Relaxed structures: In0.3125Ga0.6875Sb/AlAs0.25Sb0.75 on In0.125Al0.875Sb(001)

Each layer is strained to the substrate's lattice, and an alloy is one quasirandom cell.

Bulk AlAs0.25Sb0.75, strained in its (001) plane (16 Al, 4 As and 12 Sb atoms), relaxed in r2SCAN+rVV10:
32
Lattice="8.7823 0 0 0 8.7823 0 0 0 11.7269" pbc="T T T"
Al 0.009 4.271 0.65
Al 0.101 0.115 0.733
Al 4.381 4.257 0.679
Al 4.284 0.13 0.758
As 2.173 0.068 2.165
Sb 6.601 0.055 2.157
Sb 6.604 4.334 2.169
Sb 2.177 4.35 2.183
Al 2.184 6.708 3.524
Al 6.592 6.593 3.604
Al 2.095 2.1 3.655
Al 6.7 2.185 3.743
As 0.025 2.175 5.1
Sb 4.377 2.179 5.088
Sb 0.018 6.604 5.107
Sb 4.37 6.607 5.094
Al 0.001 0.122 6.537
Al 0.018 4.265 6.512
Al 4.392 0.022 6.624
Al 4.377 4.37 6.595
Sb 2.176 0.053 8.094
Sb 6.608 0.052 8.096
Sb 2.177 4.333 8.091
Sb 6.607 4.336 8.093
Al 2.179 6.584 9.509
Al 6.603 6.599 9.538
Al 2.195 2.193 9.697
Al 6.586 2.176 9.718
As 0.019 2.174 11.016
As 4.37 2.174 11.022
Sb 0.018 6.602 11.04
Sb 4.372 6.601 11.038

A superlattice of the two layers (24 Al, 6 As, 15 Ga, 9 In and 42 Sb atoms), relaxed in r2SCAN:
96
Lattice="8.7823 0 0 0 8.7823 0 0 0 36.4177" pbc="T T T"
In 0.062 4.327 0.728
In 0.037 0.063 0.776
Ga 4.325 4.416 0.823
In 4.36 8.761 0.877
Sb 6.52 4.466 2.306
Sb 2.257 4.383 2.484
Sb 6.618 8.707 2.461
Sb 2.171 0.016 2.581
Ga 6.599 6.547 3.943
In 6.577 2.237 3.996
Ga 2.183 6.569 4.017
Ga 2.213 2.22 4.052
Sb 4.42 6.579 5.478
Sb 8.753 6.563 5.506
Sb 0.076 2.211 5.611
Sb 4.322 2.199 5.629
Ga 4.4 4.432 7.049
Ga 4.401 8.737 7.046
Ga 8.775 4.42 7.066
Ga 8.772 8.747 7.06
Sb 2.201 4.485 8.515
Sb 2.211 8.68 8.537
Sb 6.582 4.394 8.574
Sb 6.568 8.781 8.598
In 2.214 2.208 10.126
Ga 6.56 2.214 10.111
Ga 2.216 6.564 10.104
Ga 6.569 6.57 10.101
Sb 4.384 6.503 11.635
Sb 0.009 6.578 11.551
Sb 8.678 2.198 11.676
Sb 4.487 2.296 11.757
Ga 4.407 4.443 13.314
In 8.768 4.436 13.331
In 0.005 8.733 13.309
In 4.392 8.75 13.293
Sb 2.292 4.4 14.928
Sb 2.208 0 15.015
Sb 6.489 4.514 14.951
Sb 6.58 8.659 14.983
Ga 2.222 2.221 16.468
In 6.567 2.19 16.515
Ga 2.23 6.57 16.481
Ga 6.551 6.595 16.587
Sb 0.038 6.588 17.996
Sb 0.117 2.193 18.06
Sb 4.278 2.174 18.116
Sb 4.35 6.605 18.099
Al 0.034 4.407 19.514
Al 4.358 4.38 19.579
Al 0.136 8.764 19.569
Al 4.248 0.008 19.661
Sb 6.616 0.012 20.988
Sb 6.615 4.373 21.018
As 2.156 0.001 21.069
Sb 2.167 4.399 21.088
Al 2.086 2.094 22.491
Al 6.708 2.179 22.544
Al 6.599 6.596 22.495
Al 2.177 6.701 22.47
As 0.016 2.173 23.933
Sb 4.385 2.175 23.906
Sb 0.003 6.601 24.01
Sb 4.383 6.606 23.986
Al 8.778 0.135 25.391
Al 0.011 4.249 25.368
Al 4.382 4.352 25.445
Al 4.397 0.038 25.473
Sb 2.176 0.06 26.933
Sb 6.608 0.061 26.943
Sb 2.175 4.327 26.935
Sb 6.608 4.329 26.943
Al 2.176 6.588 28.344
Al 6.607 6.602 28.373
Al 2.192 2.19 28.537
Al 6.589 2.175 28.558
As 4.374 2.174 29.838
As 0.015 2.167 29.854
Sb 0.016 6.611 29.881
Sb 4.376 6.603 29.86
Al 0.006 4.266 31.197
Al 4.386 4.251 31.211
Al 0.093 0.123 31.313
Al 4.291 0.139 31.294
As 2.2 0.086 32.704
Sb 6.573 0.065 32.735
Sb 2.187 4.339 32.698
Sb 6.598 4.324 32.708
Al 2.213 6.703 34.001
Al 6.563 6.578 34.142
Al 2.119 2.115 34.206
Al 6.683 2.203 34.321
Sb 0.047 6.611 35.521
As 0.042 2.172 35.594
Sb 4.336 6.528 35.619
Sb 4.367 2.263 35.703
